Relaxed structures from a DFT study of SiI3N(CH3)2 adsorbed on Si-terminated C49-TiSi2(021) (axes a < c < b)

They can include metastable forms and reference structures, such as a clean host or a free molecule. Learned potentials proposed many of the starting structures, and made any amorphous part.

A slab (C2H6I3NSi61Ti30), relaxed in rev-vdW-DF2 with the first 50 atoms held:
103
Lattice="11.7086 0 0 -1.6479 11.592 0 0 0 27.5" pbc="T T F"
Si 1.822 2.099 6
Si 10.859 4.418 6
Si 8.188 6.736 6
Si 5.517 9.055 6
Si 2.845 11.373 6
Si 8.806 2.053 6.371
Si 6.135 4.371 6.371
Si 3.464 6.689 6.371
Si 0.793 9.008 6.371
Si 9.83 11.326 6.371
Ti 7.108 0.096 7.026
Ti 4.437 2.414 7.026
Ti 1.766 4.732 7.026
Ti -0.906 7.051 7.026
Ti 8.132 9.369 7.026
Ti 11.299 2.226 7.299
Ti 8.627 4.544 7.299
Ti 5.956 6.863 7.299
Ti 3.285 9.181 7.299
Ti 0.614 11.499 7.299
Si 9.6 0.269 7.954
Si 6.929 2.587 7.954
Si 4.258 4.906 7.954
Si 1.586 7.224 7.954
Si -1.085 9.543 7.954
Si 4.876 0.222 8.325
Si 2.205 2.541 8.325
Si -0.466 4.859 8.325
Si 8.571 7.177 8.325
Si 5.9 9.496 8.325
Si 0.732 0.844 9.162
Si 9.77 3.162 9.162
Si 7.098 5.481 9.162
Si 4.427 7.799 9.162
Si 1.756 10.117 9.162
Si 7.717 0.797 9.533
Si 5.045 3.115 9.533
Si 2.374 5.434 9.533
Si -0.297 7.752 9.533
Si 8.74 10.07 9.533
Ti 3.347 1.158 10.188
Ti 0.676 3.477 10.188
Ti 9.713 5.795 10.188
Ti 7.042 8.114 10.188
Ti 4.371 10.432 10.188
Ti 10.209 0.97 10.46
Ti 7.538 3.289 10.46
Ti 4.866 5.607 10.46
Ti 2.195 7.926 10.46
Ti -0.476 10.244 10.46
Si 5.836 1.329 11.128
Si 3.175 3.649 11.123
Si 0.517 5.983 11.14
Si 9.542 8.306 11.14
Si 6.865 10.61 11.12
Si 1.149 1.297 11.497
Si 10.146 3.586 11.479
Si 7.469 5.92 11.49
Si 4.812 8.273 11.504
Si 2.152 10.575 11.51
Si 8.686 1.903 12.318
Si 6.004 4.229 12.316
Si 3.338 6.571 12.322
Si 0.688 8.889 12.343
Si 9.728 11.19 12.313
Si 3.913 1.808 12.797
Si 1.29 4.119 12.807
Si 10.331 6.495 12.822
Si 7.587 8.813 12.814
Si 4.947 11.079 12.779
Ti 11.253 2.12 13.286
Ti 8.545 4.443 13.309
Ti 5.86 6.804 13.31
Ti 3.206 9.123 13.344
Ti 0.555 11.425 13.324
Ti 6.448 2.025 13.607
Ti 3.783 4.352 13.604
Ti 7.472 11.315 13.6
Ti 1.109 6.704 13.673
Ti 10.162 9.002 13.654
Si 11.013 4.551 14.145
Si 8.32 6.899 14.13
Si 4.81 0.098 14.32
Si 2.125 2.399 14.359
Si 5.769 9.401 14.368
Si 8.88 2.134 14.64
Si 6.201 4.44 14.637
Si 3.576 6.775 14.63
Si 9.893 11.462 14.62
Si 0.836 9.116 14.782
I 0.332 5.497 16.281
I 9.151 8.225 16.321
H 1.81 11.45 16.502
H 3.151 9.474 16.654
N 1.026 9.504 16.845
H 0.04 11.394 16.764
H 2.433 7.911 17.145
C 1.002 10.973 17.08
C 2.372 9.001 17.274
Si -0.178 8.431 17.932
H 1.153 11.188 18.148
H 2.557 9.256 18.331
I -1.414 10.184 19.36

A slab (C2H6I3NSi61Ti30), relaxed in rev-vdW-DF2 with the first 50 atoms held:
103
Lattice="11.7086 0 0 -1.6479 11.592 0 0 0 27.5" pbc="T T F"
Si 1.822 2.099 6
Si 10.859 4.418 6
Si 8.188 6.736 6
Si 5.517 9.055 6
Si 2.845 11.373 6
Si 8.806 2.053 6.371
Si 6.135 4.371 6.371
Si 3.464 6.689 6.371
Si 0.793 9.008 6.371
Si 9.83 11.326 6.371
Ti 7.108 0.096 7.026
Ti 4.437 2.414 7.026
Ti 1.766 4.732 7.026
Ti -0.906 7.051 7.026
Ti 8.132 9.369 7.026
Ti 11.299 2.226 7.299
Ti 8.627 4.544 7.299
Ti 5.956 6.863 7.299
Ti 3.285 9.181 7.299
Ti 0.614 11.499 7.299
Si 9.6 0.269 7.954
Si 6.929 2.587 7.954
Si 4.258 4.906 7.954
Si 1.586 7.224 7.954
Si -1.085 9.543 7.954
Si 4.876 0.222 8.325
Si 2.205 2.541 8.325
Si -0.466 4.859 8.325
Si 8.571 7.177 8.325
Si 5.9 9.496 8.325
Si 0.732 0.844 9.162
Si 9.77 3.162 9.162
Si 7.098 5.481 9.162
Si 4.427 7.799 9.162
Si 1.756 10.117 9.162
Si 7.717 0.797 9.533
Si 5.045 3.115 9.533
Si 2.374 5.434 9.533
Si -0.297 7.752 9.533
Si 8.74 10.07 9.533
Ti 3.347 1.158 10.188
Ti 0.676 3.477 10.188
Ti 9.713 5.795 10.188
Ti 7.042 8.114 10.188
Ti 4.371 10.432 10.188
Ti 10.209 0.97 10.46
Ti 7.538 3.289 10.46
Ti 4.866 5.607 10.46
Ti 2.195 7.926 10.46
Ti -0.476 10.244 10.46
Si 5.844 1.337 11.134
Si 3.172 3.654 11.137
Si 0.501 5.974 11.133
Si 9.537 8.296 11.131
Si 6.872 10.61 11.132
Si 1.148 1.323 11.52
Si 10.188 3.638 11.519
Si 7.514 5.958 11.516
Si 4.841 8.278 11.516
Si 2.169 10.598 11.518
Si 8.715 1.945 12.325
Si 6.043 4.264 12.327
Si 3.371 6.583 12.327
Si 0.7 8.902 12.325
Si 9.74 11.222 12.321
Si 3.927 1.816 12.821
Si 1.244 4.144 12.82
Si 10.287 6.469 12.799
Si 7.618 8.777 12.812
Si 4.957 11.095 12.8
Ti 11.252 2.158 13.349
Ti 8.583 4.487 13.341
Ti 5.907 6.805 13.337
Ti 3.235 9.129 13.34
Ti 0.554 11.443 13.348
Ti 6.462 2.045 13.612
Ti 3.787 4.364 13.617
Ti 1.115 6.686 13.611
Ti 10.151 9.008 13.605
Ti 7.491 11.317 13.606
Si 4.824 0.106 14.361
Si 2.128 2.454 14.358
Si -0.575 4.792 14.36
Si 8.49 7.08 14.364
Si 5.815 9.401 14.364
Si 8.883 2.142 14.641
Si 6.215 4.461 14.643
Si 3.542 6.781 14.643
Si 0.873 9.097 14.64
Si 9.891 11.393 14.665
H 9.577 9.094 16.814
H 7.723 10.62 16.822
H 9.545 0.674 17.486
H -0.551 9.574 17.488
N 9.668 11.09 17.473
I 2.939 0.375 17.593
I -0.139 2.934 17.59
C 10.072 9.682 17.607
C 8.209 11.221 17.61
Si 0.596 0.689 18.277
H 9.771 9.271 18.588
H 7.865 10.854 18.595
I 0.4 0.457 20.734

A slab (C2H6I3NSi61Ti30), relaxed in rev-vdW-DF2 with the first 50 atoms held:
103
Lattice="11.7086 0 0 -1.6479 11.592 0 0 0 27.5" pbc="T T F"
Si 1.822 2.099 6
Si 10.859 4.418 6
Si 8.188 6.736 6
Si 5.517 9.055 6
Si 2.845 11.373 6
Si 8.806 2.053 6.371
Si 6.135 4.371 6.371
Si 3.464 6.689 6.371
Si 0.793 9.008 6.371
Si 9.83 11.326 6.371
Ti 7.108 0.096 7.026
Ti 4.437 2.414 7.026
Ti 1.766 4.732 7.026
Ti -0.906 7.051 7.026
Ti 8.132 9.369 7.026
Ti 11.299 2.226 7.299
Ti 8.627 4.544 7.299
Ti 5.956 6.863 7.299
Ti 3.285 9.181 7.299
Ti 0.614 11.499 7.299
Si 9.6 0.269 7.954
Si 6.929 2.587 7.954
Si 4.258 4.906 7.954
Si 1.586 7.224 7.954
Si -1.085 9.543 7.954
Si 4.876 0.222 8.325
Si 2.205 2.541 8.325
Si -0.466 4.859 8.325
Si 8.571 7.177 8.325
Si 5.9 9.496 8.325
Si 0.732 0.844 9.162
Si 9.77 3.162 9.162
Si 7.098 5.481 9.162
Si 4.427 7.799 9.162
Si 1.756 10.117 9.162
Si 7.717 0.797 9.533
Si 5.045 3.115 9.533
Si 2.374 5.434 9.533
Si -0.297 7.752 9.533
Si 8.74 10.07 9.533
Ti 3.347 1.158 10.188
Ti 0.676 3.477 10.188
Ti 9.713 5.795 10.188
Ti 7.042 8.114 10.188
Ti 4.371 10.432 10.188
Ti 10.209 0.97 10.46
Ti 7.538 3.289 10.46
Ti 4.866 5.607 10.46
Ti 2.195 7.926 10.46
Ti -0.476 10.244 10.46
Si 5.843 1.339 11.136
Si 0.506 5.975 11.135
Si 9.537 8.29 11.132
Si 6.866 10.608 11.134
Si 3.178 3.664 11.161
Si 1.129 1.302 11.502
Si 10.18 3.639 11.506
Si 7.502 5.955 11.513
Si 4.834 8.265 11.514
Si 2.172 10.587 11.507
Si 8.707 1.943 12.323
Si 6.023 4.254 12.316
Si 3.37 6.573 12.334
Si 0.694 8.89 12.312
Si 9.724 11.205 12.323
Si 3.939 1.821 12.844
Si 1.25 4.155 12.846
Si 10.291 6.46 12.807
Si 7.617 8.77 12.806
Si 4.946 11.091 12.81
Ti 11.226 2.169 13.322
Ti 8.581 4.489 13.319
Ti 5.895 6.803 13.345
Ti 3.232 9.12 13.333
Ti 0.566 11.419 13.314
Ti 6.466 2.051 13.621
Ti 1.132 6.691 13.612
Ti 10.15 8.996 13.607
Ti 7.479 11.315 13.612
Ti 3.793 4.396 13.712
Si 1.997 2.285 14.258
Si 4.81 0.104 14.377
Si -0.569 4.787 14.381
Si 8.49 7.066 14.362
Si 5.821 9.392 14.358
Si 8.891 2.144 14.64
Si 6.269 4.471 14.629
Si 0.861 9.117 14.621
Si 9.903 11.412 14.639
Si 3.535 6.824 14.709
I 3.137 3.654 16.476
H 1.589 7.949 16.896
H 3.619 9.181 16.91
H 1.558 6.202 17.233
N 3.496 7.098 17.213
H 5.181 8.393 17.256
C 2.044 7.151 17.503
C 4.115 8.405 17.515
I 6.717 5.814 17.647
Si 4.234 5.624 17.934
H 1.861 7.367 18.569
H 3.999 8.658 18.584
I 3.755 5.641 20.398

A slab (C2H6I3NSi61Ti30), relaxed in rev-vdW-DF2 with the first 50 atoms held:
103
Lattice="11.7086 0 0 -1.6479 11.592 0 0 0 27.5" pbc="T T F"
Si 1.822 2.099 6
Si 10.859 4.418 6
Si 8.188 6.736 6
Si 5.517 9.055 6
Si 2.845 11.373 6
Si 8.806 2.053 6.371
Si 6.135 4.371 6.371
Si 3.464 6.689 6.371
Si 0.793 9.008 6.371
Si 9.83 11.326 6.371
Ti 7.108 0.096 7.026
Ti 4.437 2.414 7.026
Ti 1.766 4.732 7.026
Ti -0.906 7.051 7.026
Ti 8.132 9.369 7.026
Ti 11.299 2.226 7.299
Ti 8.627 4.544 7.299
Ti 5.956 6.863 7.299
Ti 3.285 9.181 7.299
Ti 0.614 11.499 7.299
Si 9.6 0.269 7.954
Si 6.929 2.587 7.954
Si 4.258 4.906 7.954
Si 1.586 7.224 7.954
Si -1.085 9.543 7.954
Si 4.876 0.222 8.325
Si 2.205 2.541 8.325
Si -0.466 4.859 8.325
Si 8.571 7.177 8.325
Si 5.9 9.496 8.325
Si 0.732 0.844 9.162
Si 9.77 3.162 9.162
Si 7.098 5.481 9.162
Si 4.427 7.799 9.162
Si 1.756 10.117 9.162
Si 7.717 0.797 9.533
Si 5.045 3.115 9.533
Si 2.374 5.434 9.533
Si -0.297 7.752 9.533
Si 8.74 10.07 9.533
Ti 3.347 1.158 10.188
Ti 0.676 3.477 10.188
Ti 9.713 5.795 10.188
Ti 7.042 8.114 10.188
Ti 4.371 10.432 10.188
Ti 10.209 0.97 10.46
Ti 7.538 3.289 10.46
Ti 4.866 5.607 10.46
Ti 2.195 7.926 10.46
Ti -0.476 10.244 10.46
Si 5.843 1.338 11.134
Si 3.173 3.658 11.142
Si 0.503 5.974 11.142
Si 9.54 8.292 11.134
Si 6.867 10.61 11.134
Si 1.148 1.323 11.513
Si 10.185 3.642 11.513
Si 7.511 5.958 11.513
Si 4.838 8.272 11.515
Si 2.171 10.593 11.513
Si 8.715 1.946 12.325
Si 6.038 4.264 12.325
Si 3.368 6.579 12.33
Si 0.7 8.897 12.325
Si 9.738 11.22 12.325
Si 3.929 1.824 12.816
Si 1.256 4.145 12.818
Si 10.29 6.465 12.816
Si 7.623 8.775 12.81
Si 4.943 11.101 12.81
Ti 11.249 2.168 13.329
Ti 8.581 4.489 13.331
Ti 5.905 6.805 13.34
Ti 3.234 9.123 13.34
Ti 0.565 11.446 13.331
Ti 6.462 2.05 13.612
Ti 3.788 4.373 13.637
Ti 1.125 6.684 13.637
Ti 10.157 9.005 13.612
Ti 7.483 11.32 13.611
Si 2.105 2.423 14.343
Si -0.569 4.744 14.342
Si 5.82 9.404 14.347
Si 4.793 0.131 14.371
Si 8.492 7.082 14.372
Si 8.888 2.143 14.642
Si 6.233 4.464 14.636
Si 0.871 9.118 14.636
Si 9.908 11.42 14.642
Si 3.553 6.792 14.671
H 5.987 7.797 16.819
H 4.188 9.35 16.817
H 5.774 6.134 17.426
N 4.029 7.349 17.448
H 2.574 8.899 17.427
I 3.714 3.929 17.647
I 0.691 6.543 17.646
C 5.487 7.182 17.584
C 3.653 8.767 17.584
Si 3.03 6.194 18.296
H 5.838 7.507 18.581
H 3.925 9.162 18.58
I 3.275 6.478 20.743
